Relaxed point defects in CdCuAlTe3 (Cc)

Each is one defect in a periodic cell, named by the atoms that it adds and removes. Nearby atoms may have rearranged, and its site needn't be the most stable one. Unless it was free, the lattice is the bulk crystal's, which may come from another functional.

Al in place of one Te atom (Al9Cd8Cu8Te23, charge -3), loosely relaxed in r2SCAN:
48
Lattice="-6.3446 6.5612 7.1694 -6.3446 -6.5612 7.1694 8.8982 6.5612 7.1338" pbc="T T T"
Te 0.132 1.25 2.763
Cd -1.255 -1.052 3.646
Al -1.117 3.39 3.804
Te -4.905 -3.176 6.226
Te -5.2 0.993 6.182
Al -1.22 3.785 6.278
Te -1.258 -1.009 6.446
Te -5.077 5.341 6.403
Te 2.76 5.266 6.373
Cd -2.451 1.657 6.939
Al 1.117 3.225 6.999
Cu -6.255 -1.152 7.116
Al -6.287 3.136 7.127
Cu 5.182 5.458 7.19
Cu -2.685 5.281 7.334
Te -6.428 -1.08 9.663
Te -2.438 -3.461 9.777
Te 1.407 3.1 9.813
Te 4.998 5.517 9.768
Te -2.45 1.206 9.902
Te -6.316 3.09 9.866
Te -2.741 5.527 9.876
Te 1.373 7.727 9.922
Cd -3.85 -1.106 10.737
Cu 0.004 1.115 10.748
Al -3.751 3.285 10.736
Al 3.914 3.317 10.689
Cd -0.063 5.366 10.679
Cu 3.846 7.654 10.735
Cu -7.529 0.955 10.819
Cu -3.79 7.681 10.833
Te -0.159 1.035 13.326
Te -7.8 0.739 13.406
Te -3.843 3.399 13.437
Te -3.933 7.591 13.397
Te 0.071 9.944 13.389
Te 0.13 5.28 13.509
Cd -5.142 0.942 14.247
Al -8.574 3.172 14.151
Cd 2.461 1.158 14.282
Al -1.268 3.193 14.283
Cu -5.123 5.498 14.332
Cd -1.319 7.594 14.29
Te -1.161 3.1 16.937
Te -5.218 5.528 16.94
Te -1.112 7.723 17.115
Al -6.276 3.315 17.84
Cd -2.568 5.374 17.871

Al in place of one Te atom (Al9Cd8Cu8Te23, charge -2, atomic moments summing to 0.4 μB), relaxed in r2SCAN:
48
Lattice="-6.3446 6.5612 7.1694 -6.3446 -6.5612 7.1694 8.8982 6.5612 7.1338" pbc="T T T"
Te 0.091 1.29 2.82
Cd -1.269 -1.053 3.618
Te -5.205 0.96 6.171
Te 2.351 1.072 6.216
Te -4.949 -3.194 6.253
Al -1.262 3.622 6.288
Te -1.21 -1.163 6.426
Te -5.004 5.291 6.37
Te 2.76 5.292 6.385
Cd -2.457 1.458 6.965
Cu -6.285 -1.149 7.127
Al -6.266 3.113 7.115
Al 1.128 3.301 7.09
Cu 5.19 5.451 7.194
Cu -2.613 5.45 7.29
Te -6.446 -1.045 9.67
Te -2.452 -3.47 9.812
Te -6.293 3.116 9.835
Te 1.401 3.101 9.847
Te -2.7 5.511 9.839
Te 4.989 5.516 9.769
Te -2.442 1.165 9.921
Te 1.382 7.737 9.917
Al -3.733 3.269 10.705
Al 3.921 3.32 10.7
Cd -0.034 5.392 10.707
Cu 3.846 7.646 10.735
Cd -3.88 -1.116 10.755
Cu -7.538 1.016 10.763
Cu 0.01 1.096 10.762
Cu -3.806 7.651 10.814
Al -7.571 -3.091 10.924
Te -7.749 0.884 13.35
Te -0.117 1.01 13.334
Te -3.792 3.419 13.402
Te 0.086 9.947 13.39
Te 0.111 5.311 13.526
Cd -5.094 0.998 14.25
Cd 2.495 1.084 14.334
Al -8.704 3.161 14.251
Al -1.231 3.184 14.255
Cu -5.081 5.491 14.335
Cd -1.371 7.626 14.282
Te -1.193 3.102 16.916
Te -5.224 5.529 16.929
Te -1.119 7.735 17.104
Al -6.261 3.318 17.846
Cd -2.58 5.395 17.836

Al in place of one Cu atom (Al9Cd8Cu7Te24, charge +2), loosely relaxed in r2SCAN:
48
Lattice="-6.3446 6.5612 7.1694 -6.3446 -6.5612 7.1694 8.8982 6.5612 7.1338" pbc="T T T"
Te 0.131 1.188 2.808
Cd -1.362 -1.111 3.562
Te -5.024 -3.179 6.243
Te -5.208 1.06 6.197
Te -1.224 3.449 6.219
Te -1.137 -1.223 6.364
Te -4.955 5.326 6.386
Te 2.629 5.349 6.355
Al 1.336 3.199 7.077
Al -6.367 -1.08 7.217
Cd -2.514 1.089 7.161
Al -6.338 3.268 7.187
Cu -2.512 5.467 7.213
Cu 5.075 5.466 7.173
Te 4.927 5.56 9.734
Te -2.468 -3.458 9.833
Te -6.487 -1.016 9.84
Te 1.317 3.113 9.788
Te -2.677 5.555 9.771
Te -2.418 1.239 9.947
Te -6.28 3.136 9.856
Te 1.391 7.798 9.935
Al 3.853 3.371 10.596
Cd -0.027 5.471 10.598
Al -7.583 -3.294 10.707
Cd -3.757 -1.101 10.723
Al -3.718 3.37 10.714
Cu 3.821 7.635 10.736
Cu -7.611 1.138 10.791
Cu 0.024 1.095 10.759
Cu -3.763 7.646 10.794
Te -0.159 0.99 13.316
Te -3.953 7.56 13.343
Te -7.776 1.011 13.354
Te -3.724 3.446 13.416
Te 0.056 10.012 13.399
Te 0.047 5.356 13.502
Cd 2.415 1.008 14.331
Cd -5.14 1.117 14.287
Al -1.21 3.129 14.309
Al -8.747 3.217 14.328
Cd -1.376 7.762 14.348
Cu -5.036 5.462 14.366
Te -5.24 5.559 16.919
Te -1.221 3.125 16.997
Te -1.163 7.772 17.14
Al -6.262 3.365 17.86
Cd -2.643 5.464 17.88

Al in place of one Cd atom (Al9Cd7Cu8Te24, charge +1), relaxed in r2SCAN:
48
Lattice="-6.3446 6.5612 7.1694 -6.3446 -6.5612 7.1694 8.8982 6.5612 7.1338" pbc="T T T"
Te 0.094 1.206 2.657
Cd -1.345 -1.148 3.547
Te -5.206 1.03 6.218
Te -1.227 3.44 6.207
Te -5.091 -3.248 6.292
Te -1.177 -1.24 6.361
Te 2.695 5.35 6.376
Te -5.067 5.469 6.433
Al 1.34 3.22 7.085
Cu -6.316 -1.113 7.195
Cd -2.575 1.096 7.177
Al -6.307 3.206 7.161
Cu -2.55 5.483 7.175
Cu 5.158 5.471 7.219
Te -2.687 5.538 9.744
Te -2.474 -3.436 9.828
Te -6.479 -1.002 9.762
Te -6.26 3.113 9.849
Te 1.319 3.123 9.797
Te 4.917 5.54 9.79
Te -2.38 1.21 9.993
Te 1.394 7.774 9.951
Al -7.554 -3.18 10.674
Cd -3.861 -1.097 10.732
Al -3.7 3.347 10.714
Al 3.854 3.319 10.656
Cd -0.065 5.464 10.7
Cu -3.798 7.645 10.727
Cu -7.591 1.092 10.78
Cu 0.073 1.084 10.815
Cu 3.835 7.66 10.786
Te -7.756 1.002 13.343
Te -4.01 7.565 13.298
Te 0.012 1.022 13.413
Te -3.706 3.418 13.419
Te 0.06 9.984 13.404
Te 0.126 5.364 13.517
Cd -5.131 1.088 14.309
Al 2.492 1.11 14.317
Al -8.802 3.172 14.309
Al -1.162 3.243 14.305
Cd -1.387 7.655 14.259
Cu -5.057 5.446 14.352
Te -5.227 5.54 16.923
Te -1.213 3.14 17.004
Te -1.14 7.781 17.079
Al -6.263 3.344 17.864
Cd -2.609 5.5 17.863

Cd in place of one Cu atom (Al16Cd17Cu15Te48, charge +1), relaxed in r2SCAN:
96
Lattice="-5.0677 0 14.321 15.2428 0 -0.0357 5.0875 13.1224 7.1427" pbc="T T T"
Te 11.482 3.137 2.634
Te 3.884 3.118 2.652
Te 0.121 1.208 2.813
Te 7.737 1.215 2.786
Al 14.008 3.291 3.548
Al 6.441 3.356 3.523
Cu 2.572 1.088 3.619
Cu 10.187 1.091 3.59
Cd 2.547 5.454 3.608
Cd 10.067 5.475 3.551
Te 10.008 1.012 6.146
Te 2.382 1.018 6.172
Te 6.417 3.438 6.216
Te 14.02 3.412 6.227
Te 6.197 7.568 6.165
Te 13.806 7.592 6.174
Te 10.223 9.99 6.209
Te 17.851 9.982 6.197
Te 2.65 5.35 6.399
Te 10.28 5.348 6.351
Cd 4.986 1.129 7.141
Cd 12.612 1.069 7.115
Al 1.339 3.204 7.111
Al 8.965 3.207 7.066
Cd 8.812 7.659 7.107
Cd 16.422 7.667 7.118
Al 5.156 9.757 7.099
Al 12.768 9.793 7.079
Cu 5.109 5.463 7.185
Cu 12.726 5.465 7.158
Cu 8.919 12.021 7.176
Cu 16.545 12.013 7.158
Te 4.908 5.55 9.741
Te 12.556 5.547 9.718
Te 8.741 12.109 9.733
Te 16.368 12.111 9.714
Te 1.333 3.136 9.81
Te 8.961 3.121 9.773
Te 5.148 9.693 9.799
Te 12.775 9.731 9.771
Te -2.411 1.188 9.949
Te 5.199 1.219 9.941
Te 9.011 7.786 9.921
Te 1.384 7.777 9.956
Al 11.519 3.331 10.58
Cd 7.547 5.466 10.588
Al 15.324 9.919 10.648
Cu 7.648 1.094 10.741
Al 3.883 3.349 10.677
Cd -0.076 5.465 10.72
Cu 11.47 7.68 10.653
Al 7.691 9.92 10.659
Cd 3.725 12.009 10.723
Cd 11.344 12.041 10.707
Cu 0.037 1.095 10.767
Cu 3.835 7.666 10.759
Te 11.398 7.754 13.221
Te -0.131 0.993 13.324
Te 7.458 1.006 13.298
Te 11.58 3.251 13.294
Te 3.631 7.587 13.317
Te 3.85 3.412 13.384
Te 7.53 5.364 13.434
Te 7.697 10 13.365
Te 15.319 10.011 13.351
Te 0.125 5.342 13.527
Te 3.945 11.905 13.519
Te 11.557 11.957 13.512
Cd 10.034 1.004 14.316
Cd 2.467 1.072 14.308
Al -1.121 3.183 14.285
Al 6.376 3.157 14.262
Cu 2.575 5.465 14.345
Cd 10.185 5.495 14.344
Cd 13.987 7.675 14.302
Cd 6.205 7.756 14.321
Al 2.616 9.785 14.265
Al 10.228 9.854 14.261
Cu 6.387 12.03 14.334
Cu 14.007 12.033 14.32
Te 2.395 5.551 16.9
Te 10.238 9.709 16.943
Te 6.208 12.108 16.891
Te 13.829 12.108 16.877
Te 2.616 9.698 16.964
Te 10.019 5.554 17.12
Te -1.138 7.784 17.126
Te 6.474 7.781 17.104
Al 5.16 9.925 17.834
Al 12.786 9.925 17.823
Cu 1.318 7.659 17.928
Cd 1.189 12.017 17.886
Cd 8.809 12.043 17.865
Cu 8.898 7.733 17.952
Te 1.404 11.889 20.686
Te 9.034 11.907 20.658

Cu in place of one Cd atom (Al16Cd15Cu17Te48, charge -1), relaxed in r2SCAN:
96
Lattice="-5.0677 0 14.321 15.2428 0 -0.0357 5.0875 13.1224 7.1427" pbc="T T T"
Te 0.109 1.228 2.592
Te 3.864 3.126 2.643
Te 11.504 3.137 2.627
Te 7.734 1.215 2.789
Al 14.078 3.304 3.463
Al 6.41 3.352 3.513
Cu 2.487 1.1 3.573
Cu 10.191 1.1 3.595
Cd 2.449 5.456 3.561
Cd 10.084 5.451 3.551
Te 2.385 1.018 6.148
Te 10.009 1.02 6.159
Te 6.414 3.429 6.223
Te 14.051 3.416 6.182
Te 6.204 7.621 6.167
Te 13.811 7.58 6.16
Te 10.219 10.016 6.214
Te 17.855 9.994 6.197
Te 10.281 5.349 6.362
Te 2.657 5.351 6.373
Cd 12.625 1.1 7.134
Al 1.347 3.205 7.103
Al 8.968 3.211 7.108
Cd 8.818 7.672 7.128
Cd 16.436 7.673 7.106
Al 12.782 9.793 7.08
Al 5.189 9.851 7.094
Cu 8.838 12.04 7.15
Cu 16.603 12.087 7.146
Cd 4.983 1.096 7.164
Cu 12.74 5.447 7.176
Cu 5.117 5.486 7.175
Te 4.938 5.545 9.744
Te 12.549 5.519 9.745
Te 8.735 12.111 9.733
Te 16.378 12.11 9.721
Te 1.349 3.133 9.807
Te 8.964 3.125 9.804
Te 5.149 9.707 9.808
Te 12.776 9.701 9.787
Te 9.017 7.776 9.938
Te -2.421 1.211 9.968
Te 5.233 1.213 9.971
Te 1.389 7.775 9.954
Al 3.9 3.346 10.685
Al 11.508 3.333 10.738
Cd -0.078 5.462 10.737
Cd 7.552 5.455 10.725
Cu 11.475 7.651 10.748
Al 7.697 9.916 10.666
Al 15.331 9.924 10.654
Cd 11.339 12.028 10.707
Cd 3.783 12.107 10.678
Cu 0.035 1.094 10.772
Cu 7.677 1.087 10.838
Cu 3.847 7.662 10.765
Te -0.15 1.016 13.335
Te 11.291 7.549 13.314
Te 3.657 7.578 13.333
Te 7.696 1.022 13.398
Te 11.411 3.265 13.423
Te 3.913 3.413 13.38
Te 7.7 9.98 13.376
Te 15.32 9.984 13.36
Te 0.114 5.32 13.541
Te 7.747 5.344 13.528
Te 3.939 11.918 13.504
Te 11.554 11.903 13.515
Al 6.49 3.147 14.236
Al -1.263 3.194 14.248
Al 10.252 9.752 14.244
Cd 2.461 1.101 14.294
Cu 10.118 1.131 14.288
Cu 2.581 5.445 14.343
Cu 10.22 5.403 14.314
Cd 6.276 7.644 14.292
Cd 13.907 7.644 14.27
Al 2.631 9.786 14.264
Cu 6.39 12.028 14.329
Cu 14.011 12.024 14.327
Te 2.4 5.546 16.908
Te 10.016 5.541 16.884
Te 10.242 9.695 16.95
Te 6.223 12.106 16.895
Te 13.842 12.108 16.889
Te 2.616 9.723 16.971
Te -1.141 7.774 17.115
Te 6.476 7.779 17.102
Al 5.167 9.919 17.835
Al 12.797 9.92 17.821
Cu 1.317 7.668 17.922
Cu 8.934 7.65 17.914
Cd 8.83 12.032 17.878
Cd 1.194 12.043 17.984
Te 9.056 11.924 20.681
Te 1.287 12.085 20.772

One Cu vacancy (Al16Cd16Cu15Te48, charge -1), relaxed in r2SCAN:
95
Lattice="-5.0677 0 14.321 15.2428 0 -0.0357 5.0875 13.1224 7.1427" pbc="T T T"
Te 11.496 3.139 2.631
Te 3.866 3.153 2.635
Te 0.1 1.239 2.801
Te 7.734 1.222 2.785
Al 6.408 3.359 3.509
Al 14.056 3.411 3.51
Cd 2.363 5.471 3.547
Cd 10.089 5.467 3.546
Cu 2.559 1.113 3.599
Cu 10.19 1.109 3.592
Te 13.827 7.578 6.142
Te 2.389 1.019 6.169
Te 10.01 1.022 6.157
Te 6.425 3.439 6.217
Te 14.04 3.425 6.218
Te 6.198 7.592 6.166
Te 10.231 9.983 6.214
Te 17.852 9.995 6.194
Te 2.66 5.347 6.36
Te 10.282 5.354 6.358
Cd 5 1.111 7.141
Cd 12.625 1.094 7.12
Al 1.347 3.213 7.11
Al 8.976 3.216 7.108
Cd 16.438 7.658 7.109
Al 5.157 9.788 7.105
Al 12.788 9.769 7.084
Cu 5.111 5.471 7.182
Cu 12.738 5.468 7.178
Cd 8.805 7.658 7.154
Cu 8.918 12.023 7.173
Cu 16.551 12.04 7.156
Te 4.95 5.545 9.748
Te 12.552 5.548 9.737
Te 8.741 12.11 9.74
Te 16.366 12.113 9.723
Te 1.34 3.138 9.811
Te 8.975 3.15 9.803
Te 5.155 9.703 9.807
Te 12.777 9.698 9.785
Te 5.209 1.222 9.949
Te -2.412 1.204 9.954
Te 1.396 7.779 9.953
Te 9.014 7.765 9.953
Al 11.536 3.341 10.702
Al 3.889 3.359 10.681
Cd -0.082 5.47 10.742
Al 7.711 9.909 10.682
Al 15.326 9.918 10.659
Cd 3.744 12.047 10.712
Cd 11.356 12.028 10.702
Cu 0.039 1.09 10.771
Cu 7.667 1.109 10.766
Cd 7.534 5.459 10.82
Cu 3.851 7.657 10.767
Cu 11.476 7.669 10.792
Te -0.132 1.006 13.332
Te 7.482 1.037 13.332
Te 11.233 7.543 13.335
Te 3.685 7.576 13.333
Te 3.88 3.431 13.377
Te 11.516 3.5 13.363
Te 7.701 9.977 13.377
Te 15.32 9.978 13.361
Te 0.116 5.354 13.544
Te 3.94 11.906 13.523
Te 11.561 11.936 13.509
Te 7.864 5.323 13.589
Al -1.214 3.2 14.236
Al 6.443 3.261 14.236
Al 10.284 9.759 14.205
Cd 2.472 1.101 14.298
Cd 10.117 1.191 14.261
Cu 2.571 5.468 14.341
Cd 6.322 7.583 14.264
Cd 13.83 7.66 14.253
Al 2.629 9.766 14.259
Cu 6.398 12.017 14.333
Cu 14.017 12.024 14.32
Te 9.987 5.528 16.782
Te 2.401 5.55 16.907
Te 10.247 9.688 16.933
Te 6.221 12.102 16.898
Te 13.834 12.109 16.885
Te 2.618 9.699 16.964
Te -1.152 7.765 17.108
Te 6.49 7.778 17.089
Al 5.175 9.905 17.828
Al 12.79 9.907 17.806
Cu 8.963 7.609 17.895
Cu 1.299 7.661 17.921
Cd 1.203 12.027 17.893
Cd 8.843 12.012 17.851
Te 1.388 11.934 20.7
Te 9.028 11.911 20.665
